Relaxed structures: R-3c Ni3C(10-14) on Fm-3m Li3Sb(100)

2 cells of Ni3C(10-14) on 3 of Li3Sb(100), with [1-210] along [011]; the film is strained by +2.4% and +1.5% in the plane and −1.7% along its normal. The learned potential PET-MAD placed the film on the substrate, for up to three pairs of terminations. DFT then relaxed up to 6 Å on each side of the interface, with the rest of the substrate held and the rest of the film rigid, and the same atoms of each slab alone.

The interface (20 C, 63 Li, 60 Ni and 21 Sb atoms), relaxed in r2SCAN+rVV10:
164
Lattice="4.6144 0 0 0 13.8431 0 0 0 48" pbc="T T F"
Li 0.005 2.277 6.962
Li 0.005 6.891 6.962
Li 0.005 11.506 6.962
Sb 2.309 2.324 8.343
Sb 2.309 6.938 8.343
Sb 2.309 11.552 8.343
Li 0.004 4.6 8.651
Li 0.004 9.214 8.651
Li 0.004 13.829 8.651
Li 2.311 0.008 9.999
Li 0.002 2.304 10.037
Li 2.311 4.622 9.999
Li 0.002 6.919 10.037
Li 2.311 9.237 9.999
Li 0.002 11.533 10.037
Sb 4.612 0 11.642
Li 2.309 2.307 11.619
Sb 4.612 4.614 11.642
Li 2.309 6.921 11.619
Sb 4.612 9.229 11.642
Li 2.309 11.536 11.619
Li 2.307 0 13.227
Li 0 2.307 13.227
Li 2.307 4.614 13.227
Li 0 6.922 13.227
Li 2.307 9.229 13.227
Li 0 11.536 13.227
Li 0 0 14.859
Sb 2.307 2.307 14.859
Li 0 4.614 14.859
Sb 2.307 6.922 14.859
Li 0 9.229 14.859
Sb 2.307 11.536 14.859
Li 2.307 0 16.49
Li 0 2.307 16.49
Li 2.307 4.614 16.49
Li 0 6.922 16.49
Li 2.307 9.229 16.49
Li 0 11.536 16.49
Sb 0 0 18.122
Li 2.307 2.307 18.122
Sb 0 4.614 18.122
Li 2.307 6.922 18.122
Sb 0 9.229 18.122
Li 2.307 11.536 18.122
Li 2.307 0 19.753
Li 0 2.307 19.753
Li 2.307 4.614 19.753
Li 0 6.922 19.753
Li 2.307 9.229 19.753
Li 0 11.536 19.753
Li 0 0 21.385
Sb 2.307 2.307 21.385
Li 0 4.614 21.385
Sb 2.307 6.922 21.385
Li 0 9.229 21.385
Sb 2.307 11.536 21.385
Li 2.307 0 23.016
Li 0 2.307 23.016
Li 2.307 4.614 23.016
Li 0 6.922 23.016
Li 2.307 9.229 23.016
Li 0 11.536 23.016
Li 2.311 7.002 24.515
Li 2.45 11.464 24.54
Li 2.156 2.377 24.617
Sb 4.502 4.668 24.643
Sb 0.033 13.778 24.595
Sb 0.041 9.2 24.677
Li 4.397 2.237 26.152
Li 2.389 13.816 26.193
Li 2.092 4.759 26.261
Li 0.258 11.488 26.35
Li 4.581 6.919 26.465
Li 2.353 9.184 26.483
Sb 1.994 2.412 27.638
Li 4.02 4.224 28.225
Sb 2.238 7.025 28.228
Sb 2.854 11.326 28.157
Li 1.771 0.02 28.772
Li 4.361 8.627 28.798
Li 4.144 1.426 29.037
Li 0.605 11.51 29.122
Li 1.616 4.629 29.237
Ni 1.946 9.311 29.943
Ni 1.866 2.32 30.196
Ni 3.45 5.935 30.217
Ni 3.324 12.703 30.304
Ni 1.162 6.92 30.727
C 0.341 5.179 30.844
C 0.451 8.679 30.802
C 0.331 1.722 30.922
Ni 4.192 3.457 30.907
Ni 4.183 10.325 30.927
C 0.264 12.101 30.993
Ni 1.022 13.8 31.044
Ni 3.392 1.01 31.625
Ni 1.86 4.46 31.642
Ni 3.514 7.966 31.587
Ni 1.8 11.31 31.647
Ni 4.235 5.534 32.534
Ni 1.133 8.954 32.497
Ni 1.099 2.075 32.57
Ni 4.2 12.425 32.653
Ni 1.911 6.548 33.24
C 2.658 1.353 33.309
Ni 3.42 3.087 33.308
C 2.671 4.821 33.285
C 2.687 8.257 33.262
Ni 3.414 9.994 33.305
C 2.618 11.704 33.306
Ni 1.908 13.453 33.335
Ni 4.212 0.651 34.07
Ni 1.116 4.116 34.074
Ni 4.233 7.565 34.053
Ni 1.093 10.982 34.087
Ni 1.907 8.601 34.938
Ni 1.896 1.704 34.969
Ni 3.422 5.172 34.95
Ni 3.39 12.055 34.986
C 0.346 0.981 35.728
Ni 4.193 2.711 35.73
C 0.349 4.442 35.728
Ni 1.117 6.171 35.73
C 0.346 7.903 35.728
Ni 4.193 9.632 35.73
C 0.349 11.364 35.728
Ni 1.117 13.093 35.73
Ni 3.41 0.278 36.506
Ni 1.899 3.74 36.507
Ni 3.41 7.2 36.506
Ni 1.899 10.661 36.507
Ni 1.115 1.329 37.389
Ni 4.195 4.791 37.388
Ni 1.115 8.251 37.389
Ni 4.195 11.713 37.388
C 2.661 0.61 38.178
Ni 3.391 2.345 38.154
C 2.649 4.072 38.179
Ni 1.916 5.806 38.154
C 2.661 7.532 38.178
Ni 3.391 9.267 38.154
C 2.649 10.993 38.179
Ni 1.916 12.728 38.154
Ni 1.053 3.392 38.879
Ni 4.257 6.852 38.88
Ni 1.053 10.314 38.879
Ni 4.257 13.774 38.88
Ni 1.864 0.923 39.854
Ni 3.451 4.385 39.851
Ni 1.864 7.845 39.854
Ni 3.451 11.307 39.851
Ni 4.241 1.965 40.514
Ni 1.072 5.426 40.517
Ni 4.241 8.887 40.514
Ni 1.072 12.348 40.517
C 0.334 0.23 40.648
C 0.365 3.69 40.649
C 0.334 7.151 40.648
C 0.365 10.612 40.649
Ni 1.95 3 41.087
Ni 3.367 6.458 41.09
Ni 1.95 9.921 41.087
Ni 3.367 13.38 41.09

The strained slab of R-3c Ni3C(10-14) alone (20 C and 60 Ni atoms), relaxed in r2SCAN+rVV10:
80
Lattice="4.6144 0 0 0 13.8431 0 0 0 24" pbc="T T F"
Ni 1.923 2.43 6.63
Ni 3.351 5.891 6.629
Ni 1.923 9.352 6.629
Ni 3.351 12.812 6.628
C 0.347 1.744 7.069
C 0.313 5.206 7.068
C 0.347 8.666 7.069
C 0.313 12.127 7.068
Ni 1.049 0.002 7.221
Ni 4.226 3.463 7.222
Ni 1.049 6.924 7.221
Ni 4.225 10.385 7.222
Ni 3.43 1.062 7.878
Ni 1.845 4.524 7.878
Ni 3.429 7.985 7.878
Ni 1.845 11.445 7.878
Ni 1.023 2.012 8.854
Ni 4.251 5.473 8.854
Ni 1.024 8.934 8.854
Ni 4.25 12.395 8.854
C 2.63 1.364 9.556
Ni 3.38 3.088 9.571
C 2.644 4.825 9.556
Ni 1.894 6.549 9.572
C 2.63 8.286 9.556
Ni 3.38 10.009 9.572
C 2.644 11.746 9.555
Ni 1.893 13.47 9.572
Ni 4.174 0.628 10.336
Ni 1.1 4.089 10.335
Ni 4.174 7.55 10.335
Ni 1.1 11.011 10.335
Ni 1.885 1.686 11.237
Ni 3.389 5.147 11.237
Ni 1.885 8.608 11.237
Ni 3.389 12.069 11.237
C 0.328 0.971 11.992
Ni 4.175 2.701 11.993
C 0.331 4.432 11.991
Ni 1.099 6.161 11.994
C 0.328 7.893 11.992
Ni 4.175 9.623 11.993
C 0.331 11.354 11.991
Ni 1.099 13.083 11.994
Ni 3.392 0.268 12.769
Ni 1.882 3.73 12.77
Ni 3.392 7.19 12.769
Ni 1.882 10.652 12.77
Ni 1.097 1.32 13.652
Ni 4.177 4.781 13.651
Ni 1.097 8.241 13.652
Ni 4.177 11.703 13.651
C 2.643 0.6 14.441
Ni 3.373 2.336 14.417
C 2.631 4.062 14.442
Ni 1.898 5.797 14.417
C 2.643 7.522 14.441
Ni 3.373 9.257 14.417
C 2.631 10.984 14.442
Ni 1.898 12.718 14.417
Ni 1.035 3.382 15.142
Ni 4.239 6.843 15.143
Ni 1.035 10.304 15.142
Ni 4.239 13.764 15.143
Ni 1.846 0.913 16.117
Ni 3.434 4.376 16.115
Ni 1.846 7.835 16.117
Ni 3.434 11.297 16.115
Ni 4.223 1.956 16.778
Ni 1.054 5.417 16.78
Ni 4.223 8.877 16.778
Ni 1.054 12.338 16.78
C 0.317 0.22 16.911
C 0.347 3.681 16.912
C 0.317 7.142 16.911
C 0.347 10.602 16.912
Ni 1.932 2.99 17.35
Ni 3.349 6.449 17.353
Ni 1.932 9.912 17.35
Ni 3.349 13.37 17.353

The interface (20 C, 63 Li, 60 Ni and 21 Sb atoms), relaxed in r2SCAN+rVV10:
164
Lattice="4.6144 0 0 0 13.8431 0 0 0 48" pbc="T T F"
Li 0.005 2.277 6.888
Li 0.005 6.891 6.888
Li 0.005 11.506 6.888
Sb 2.309 2.324 8.269
Sb 2.309 6.938 8.269
Sb 2.309 11.552 8.269
Li 0.004 4.6 8.577
Li 0.004 9.214 8.577
Li 0.004 13.829 8.577
Li 2.311 0.008 9.925
Li 2.311 4.622 9.925
Li 2.311 9.237 9.925
Li 0.002 2.304 9.963
Li 0.002 6.919 9.963
Li 0.002 11.533 9.963
Li 2.309 2.307 11.545
Li 2.309 6.921 11.545
Li 2.309 11.536 11.545
Sb 4.612 0 11.568
Sb 4.612 4.614 11.568
Sb 4.612 9.229 11.568
Li 2.307 0 13.154
Li 0 2.307 13.154
Li 2.307 4.614 13.154
Li 0 6.922 13.154
Li 2.307 9.229 13.154
Li 0 11.536 13.154
Li 0 0 14.785
Sb 2.307 2.307 14.785
Li 0 4.614 14.785
Sb 2.307 6.922 14.785
Li 0 9.229 14.785
Sb 2.307 11.536 14.785
Li 2.307 0 16.416
Li 0 2.307 16.416
Li 2.307 4.614 16.416
Li 0 6.922 16.416
Li 2.307 9.229 16.416
Li 0 11.536 16.416
Sb 0 0 18.048
Li 2.307 2.307 18.048
Sb 0 4.614 18.048
Li 2.307 6.922 18.048
Sb 0 9.229 18.048
Li 2.307 11.536 18.048
Li 2.307 0 19.679
Li 0 2.307 19.679
Li 2.307 4.614 19.679
Li 0 6.922 19.679
Li 2.307 9.229 19.679
Li 0 11.536 19.679
Li 0 0 21.311
Sb 2.307 2.307 21.311
Li 0 4.614 21.311
Sb 2.307 6.922 21.311
Li 0 9.229 21.311
Sb 2.307 11.536 21.311
Li 2.307 0 22.942
Li 0 2.307 22.942
Li 2.307 4.614 22.942
Li 0 6.922 22.942
Li 2.307 9.229 22.942
Li 0 11.536 22.942
Li 2.195 11.448 24.309
Li 2.428 2.372 24.614
Sb 0.101 4.706 24.568
Li 2.319 7.045 24.581
Sb 4.564 9.211 24.556
Sb 4.613 13.792 24.57
Li 4.409 11.434 26.017
Li 0.161 2.438 26.076
Li 2.515 4.717 26.217
Li 2.305 13.675 26.173
Li 0.037 6.961 26.487
Li 2.161 9.437 26.486
Li 0.1 0.179 27.502
Sb 2.523 2.228 27.574
Sb 2.372 7.267 28.118
Li 0.694 4.242 28.298
Sb 1.057 11.359 28.27
Li 0.073 8.764 28.945
Li 3.29 12.331 29.198
Li 0.236 1.872 29.299
Li 3.063 5.042 29.29
Ni 2.394 9.69 29.797
Ni 0.723 6.354 29.874
Ni 2.583 2.737 30.008
Ni 0.874 13.185 29.958
Ni 3.122 7.333 30.645
Ni 0.113 10.737 30.713
Ni 3.301 0.42 30.854
Ni 0.088 3.912 30.858
C 1.644 6.572 31.428
C 1.648 10.027 31.425
C 1.611 3.13 31.475
Ni 0.845 8.322 31.507
Ni 2.468 11.758 31.511
C 1.764 13.527 31.485
Ni 0.913 1.378 31.593
Ni 2.395 4.859 31.599
Ni 0.056 5.948 32.237
Ni 3.224 9.354 32.227
Ni 3.214 2.459 32.31
Ni 0.148 12.802 32.279
Ni 2.403 6.926 33.126
Ni 0.935 10.357 33.136
Ni 0.959 3.425 33.214
Ni 2.406 13.802 33.206
C 3.989 2.756 33.941
C 3.961 6.233 33.922
Ni 0.123 7.956 33.932
C 3.98 9.68 33.909
Ni 3.221 11.401 33.931
C 3.994 13.126 33.932
Ni 0.123 1.018 33.971
Ni 3.233 4.496 33.956
Ni 2.44 2.031 34.711
Ni 0.912 5.519 34.687
Ni 2.431 8.968 34.691
Ni 0.918 12.401 34.703
Ni 0.119 3.086 35.589
Ni 3.227 6.546 35.588
Ni 0.119 10.007 35.589
Ni 3.227 13.467 35.588
Ni 0.904 0.659 36.367
C 1.675 2.39 36.364
Ni 2.442 4.12 36.367
C 1.672 5.851 36.365
Ni 0.904 7.581 36.367
C 1.675 9.312 36.364
Ni 2.442 11.041 36.367
C 1.672 12.773 36.365
Ni 3.225 1.67 37.125
Ni 0.12 5.129 37.125
Ni 3.225 8.591 37.125
Ni 0.12 12.05 37.125
Ni 0.93 2.738 38.03
Ni 2.418 6.199 38.029
Ni 0.93 9.66 38.03
Ni 2.418 13.12 38.029
Ni 0.125 0.296 38.75
Ni 0.125 7.217 38.75
C 3.986 2.027 38.784
Ni 3.221 3.756 38.753
C 3.977 5.487 38.785
C 3.986 8.949 38.784
Ni 3.221 10.678 38.753
C 3.977 12.409 38.785
Ni 2.475 1.304 39.611
Ni 0.875 4.766 39.611
Ni 2.475 8.226 39.611
Ni 0.875 11.687 39.611
Ni 0.086 2.378 40.454
Ni 3.263 5.844 40.453
Ni 0.086 9.299 40.454
Ni 3.263 12.765 40.453
Ni 2.289 3.381 41.039
Ni 1.057 6.84 41.037
Ni 2.289 10.303 41.039
Ni 1.057 13.762 41.037
C 1.604 1.678 41.177
C 1.745 5.141 41.177
C 1.604 8.599 41.177
C 1.745 12.062 41.177

The strained slab of R-3c Ni3C(10-14) alone (20 C and 60 Ni atoms), relaxed in r2SCAN+rVV10:
80
Lattice="4.6144 0 0 0 13.8431 0 0 0 25.6" pbc="T T F"
Ni 2.799 2.704 7.236
Ni 0.566 6.165 7.236
Ni 2.799 9.626 7.236
Ni 0.568 13.087 7.236
Ni 3.218 0.427 7.966
Ni 0.148 3.888 7.965
Ni 3.216 7.349 7.965
Ni 0.148 10.81 7.965
Ni 0.875 1.408 8.649
C 1.673 3.126 8.551
Ni 2.491 4.868 8.649
C 1.692 6.587 8.551
Ni 0.873 8.329 8.648
C 1.672 10.048 8.551
Ni 2.491 11.79 8.649
C 1.693 13.509 8.552
Ni 3.226 2.41 9.509
Ni 0.139 5.871 9.509
Ni 3.226 9.332 9.509
Ni 0.139 12.793 9.509
Ni 0.963 3.441 10.321
Ni 2.401 6.902 10.321
Ni 0.964 10.363 10.322
Ni 2.401 13.823 10.322
Ni 0.145 1.035 11.124
C 4.014 2.776 11.118
Ni 3.219 4.495 11.124
C 3.965 6.237 11.118
Ni 0.145 7.956 11.124
C 4.014 9.698 11.118
Ni 3.219 11.417 11.124
C 3.965 13.159 11.118
Ni 2.449 2.055 11.893
Ni 0.915 5.516 11.893
Ni 2.449 8.976 11.893
Ni 0.915 12.437 11.893
Ni 0.128 3.107 12.776
Ni 3.236 6.567 12.776
Ni 0.128 10.029 12.776
Ni 3.236 13.489 12.776
Ni 0.913 0.681 13.554
C 1.684 2.412 13.552
Ni 2.451 4.141 13.555
C 1.681 5.873 13.552
Ni 0.913 7.602 13.554
C 1.684 9.334 13.552
Ni 2.451 11.063 13.555
C 1.681 12.794 13.552
Ni 3.234 1.691 14.313
Ni 0.129 5.151 14.313
Ni 3.234 8.613 14.313
Ni 0.129 12.072 14.313
Ni 0.939 2.76 15.217
Ni 2.427 6.22 15.216
Ni 0.939 9.682 15.217
Ni 2.427 13.142 15.216
Ni 0.134 0.318 15.937
Ni 3.23 3.778 15.94
Ni 0.134 7.239 15.937
Ni 3.23 10.7 15.94
C 3.995 2.049 15.972
C 3.986 5.509 15.973
C 3.995 8.97 15.972
C 3.986 12.431 15.973
Ni 2.483 1.326 16.799
Ni 0.884 4.787 16.798
Ni 2.483 8.248 16.799
Ni 0.884 11.709 16.798
Ni 0.095 2.4 17.641
Ni 3.271 5.865 17.64
Ni 0.095 9.321 17.641
Ni 3.271 12.787 17.64
Ni 2.298 3.403 18.227
Ni 1.065 6.862 18.224
Ni 2.298 10.324 18.227
Ni 1.065 13.783 18.224
C 1.613 1.699 18.364
C 1.754 5.162 18.364
C 1.613 8.621 18.364
C 1.754 12.084 18.364

The interface (20 C, 63 Li, 60 Ni and 21 Sb atoms), relaxed in r2SCAN+rVV10:
164
Lattice="4.6144 0 0 0 13.8431 0 0 0 48" pbc="T T F"
Li 0.005 2.277 6.735
Li 0.005 6.891 6.735
Li 0.005 11.506 6.735
Sb 2.309 2.324 8.116
Sb 2.309 6.938 8.116
Sb 2.309 11.552 8.116
Li 0.004 4.6 8.424
Li 0.004 9.214 8.424
Li 0.004 13.829 8.424
Li 2.311 0.008 9.771
Li 0.002 2.304 9.81
Li 2.311 4.622 9.771
Li 0.002 6.919 9.81
Li 2.311 9.237 9.771
Li 0.002 11.533 9.81
Sb 4.612 0 11.415
Li 2.309 2.307 11.392
Sb 4.612 4.614 11.415
Li 2.309 6.921 11.392
Sb 4.612 9.229 11.415
Li 2.309 11.536 11.392
Li 2.307 0 13
Li 0 2.307 13
Li 2.307 4.614 13
Li 0 6.922 13
Li 2.307 9.229 13
Li 0 11.536 13
Li 0 0 14.632
Sb 2.307 2.307 14.632
Li 0 4.614 14.632
Sb 2.307 6.922 14.632
Li 0 9.229 14.632
Sb 2.307 11.536 14.632
Li 2.307 0 16.263
Li 0 2.307 16.263
Li 2.307 4.614 16.263
Li 0 6.922 16.263
Li 2.307 9.229 16.263
Li 0 11.536 16.263
Sb 0 0 17.895
Li 2.307 2.307 17.895
Sb 0 4.614 17.895
Li 2.307 6.922 17.895
Sb 0 9.229 17.895
Li 2.307 11.536 17.895
Li 2.307 0 19.526
Li 0 2.307 19.526
Li 2.307 4.614 19.526
Li 0 6.922 19.526
Li 2.307 9.229 19.526
Li 0 11.536 19.526
Li 0 0 21.157
Sb 2.307 2.307 21.157
Li 0 4.614 21.157
Sb 2.307 6.922 21.157
Li 0 9.229 21.157
Sb 2.307 11.536 21.157
Li 2.307 0 22.789
Li 0 2.307 22.789
Li 2.307 4.614 22.789
Li 0 6.922 22.789
Li 2.307 9.229 22.789
Li 0 11.536 22.789
Li 2.229 2.396 24.346
Li 2.56 11.622 24.328
Sb 0.126 0.028 24.397
Li 2.127 6.881 24.364
Sb 4.564 9.202 24.398
Sb 4.522 4.574 24.458
Li 2.195 9.346 25.955
Li 0.416 11.555 25.981
Li 2.586 0.005 26.065
Li 4.273 6.742 26.123
Li 4.527 2.299 26.235
Li 2.042 4.655 26.419
Li 4.145 8.963 27.615
Sb 2.93 11.559 27.557
Sb 1.799 7.216 27.662
Sb 2.17 2.216 27.816
Li 0.977 13.279 28.192
Li 0.152 3.671 29.117
Li 3.463 0.193 29.216
Li 3.884 6.846 29.296
Li 0.376 10.722 29.27
Ni 1.309 1.237 30.119
C 2.038 2.952 30.108
C 1.835 6.344 30.121
Ni 1.375 8.163 30.069
Ni 2.568 11.629 30.104
C 2.077 9.845 30.206
C 1.78 13.293 30.217
Ni 2.603 4.68 30.296
Ni 3.502 2.231 30.946
Ni 3.572 9.14 30.909
Ni 0.296 12.65 30.949
Ni 0.419 5.593 31
Ni 1.131 3.264 31.718
Ni 2.73 6.788 31.719
Ni 1.189 10.238 31.756
Ni 2.662 13.688 31.781
Ni 0.446 7.795 32.52
Ni 0.383 0.88 32.561
C 4.237 2.616 32.595
Ni 3.459 4.343 32.618
C 4.231 6.091 32.583
C 4.268 9.525 32.575
Ni 3.456 11.247 32.564
C 4.199 12.993 32.609
Ni 2.677 1.889 33.341
Ni 2.71 8.815 33.34
Ni 1.151 12.275 33.348
Ni 1.159 5.341 33.362
Ni 0.381 2.98 34.235
Ni 3.462 6.456 34.218
Ni 0.384 9.896 34.226
Ni 3.466 13.367 34.242
Ni 1.157 0.529 35.002
C 1.928 2.26 35
Ni 2.695 3.989 35.002
C 1.925 5.721 35
Ni 1.157 7.45 35.002
C 1.928 9.182 35
Ni 2.695 10.911 35.002
C 1.925 12.642 35
Ni 3.478 1.558 35.779
Ni 0.374 5.018 35.778
Ni 3.478 8.48 35.779
Ni 0.374 11.939 35.778
Ni 1.157 2.619 36.653
Ni 2.696 6.08 36.654
Ni 1.157 9.541 36.653
Ni 2.696 13.002 36.654
Ni 0.383 0.178 37.429
C 4.211 1.898 37.436
Ni 3.468 3.639 37.428
C 4.257 5.358 37.436
Ni 0.383 7.1 37.429
C 4.211 8.819 37.436
Ni 3.468 10.561 37.428
C 4.257 12.28 37.436
Ni 2.648 1.226 38.228
Ni 1.204 4.687 38.229
Ni 2.648 8.148 38.228
Ni 1.204 11.609 38.229
Ni 0.393 2.26 39.044
Ni 3.46 5.72 39.044
Ni 0.393 9.181 39.044
Ni 3.46 12.642 39.044
Ni 2.727 3.262 39.908
Ni 1.127 6.722 39.907
Ni 2.727 10.184 39.908
Ni 1.127 13.644 39.907
C 1.937 1.538 39.989
C 1.918 4.999 39.991
C 1.937 8.46 39.989
C 1.918 11.92 39.991
Ni 3.478 0.786 40.574
Ni 0.376 4.247 40.574
Ni 3.478 7.708 40.574
Ni 0.376 11.168 40.574
Ni 0.817 1.974 41.315
Ni 3.037 5.437 41.318
Ni 0.817 8.896 41.315
Ni 3.037 12.359 41.318

The strained slab of R-3c Ni3C(10-14) alone (20 C and 60 Ni atoms), relaxed in r2SCAN+rVV10:
80
Lattice="4.6144 0 0 0 13.8431 0 0 0 25.6" pbc="T T F"
C 1.989 2.962 7.228
C 1.864 6.423 7.228
C 1.989 9.883 7.228
C 1.864 13.344 7.228
Ni 1.313 1.258 7.374
Ni 2.541 4.718 7.374
Ni 1.312 8.179 7.374
Ni 2.542 11.64 7.374
Ni 3.492 2.271 7.972
Ni 0.362 5.732 7.973
Ni 3.491 9.192 7.972
Ni 0.363 12.653 7.973
Ni 1.131 3.335 8.802
Ni 2.723 6.796 8.801
Ni 1.131 10.257 8.801
Ni 2.723 13.717 8.802
Ni 0.39 0.91 9.646
C 4.218 2.641 9.622
Ni 3.464 4.371 9.646
C 4.25 6.101 9.623
Ni 0.389 7.831 9.646
C 4.218 9.562 9.622
Ni 3.464 11.292 9.646
C 4.25 13.023 9.623
Ni 2.673 1.909 10.386
Ni 1.181 5.37 10.387
Ni 2.673 8.83 10.387
Ni 1.181 12.292 10.387
Ni 0.373 2.987 11.281
Ni 3.48 6.448 11.282
Ni 0.374 9.909 11.281
Ni 3.48 13.37 11.282
Ni 1.158 0.54 12.049
C 1.928 2.272 12.047
Ni 2.696 4.001 12.05
C 1.925 5.732 12.048
Ni 1.158 7.462 12.049
C 1.928 9.193 12.047
Ni 2.696 10.922 12.05
C 1.925 12.654 12.048
Ni 3.479 1.569 12.826
Ni 0.375 5.029 12.825
Ni 3.479 8.491 12.826
Ni 0.375 11.951 12.825
Ni 1.157 2.631 13.701
Ni 2.696 6.092 13.701
Ni 1.157 9.553 13.701
Ni 2.696 13.013 13.701
Ni 0.384 0.19 14.477
C 4.212 1.909 14.483
Ni 3.468 3.651 14.476
C 4.257 5.37 14.483
Ni 0.384 7.111 14.477
C 4.212 8.831 14.483
Ni 3.468 10.572 14.476
C 4.257 12.291 14.483
Ni 2.648 1.238 15.275
Ni 1.205 4.699 15.277
Ni 2.648 8.159 15.275
Ni 1.205 11.62 15.277
Ni 0.393 2.271 16.091
Ni 3.461 5.732 16.092
Ni 0.393 9.193 16.091
Ni 3.461 12.653 16.092
C 1.937 1.55 17.037
Ni 2.728 3.274 16.955
C 1.919 5.01 17.038
Ni 1.128 6.734 16.954
C 1.937 8.471 17.037
Ni 2.728 10.195 16.955
C 1.919 11.932 17.038
Ni 1.128 13.655 16.954
Ni 3.479 0.798 17.621
Ni 0.377 4.258 17.622
Ni 3.479 7.719 17.621
Ni 0.377 11.18 17.622
Ni 0.817 1.986 18.363
Ni 3.037 5.449 18.365
Ni 0.817 8.907 18.363
Ni 3.037 12.37 18.365
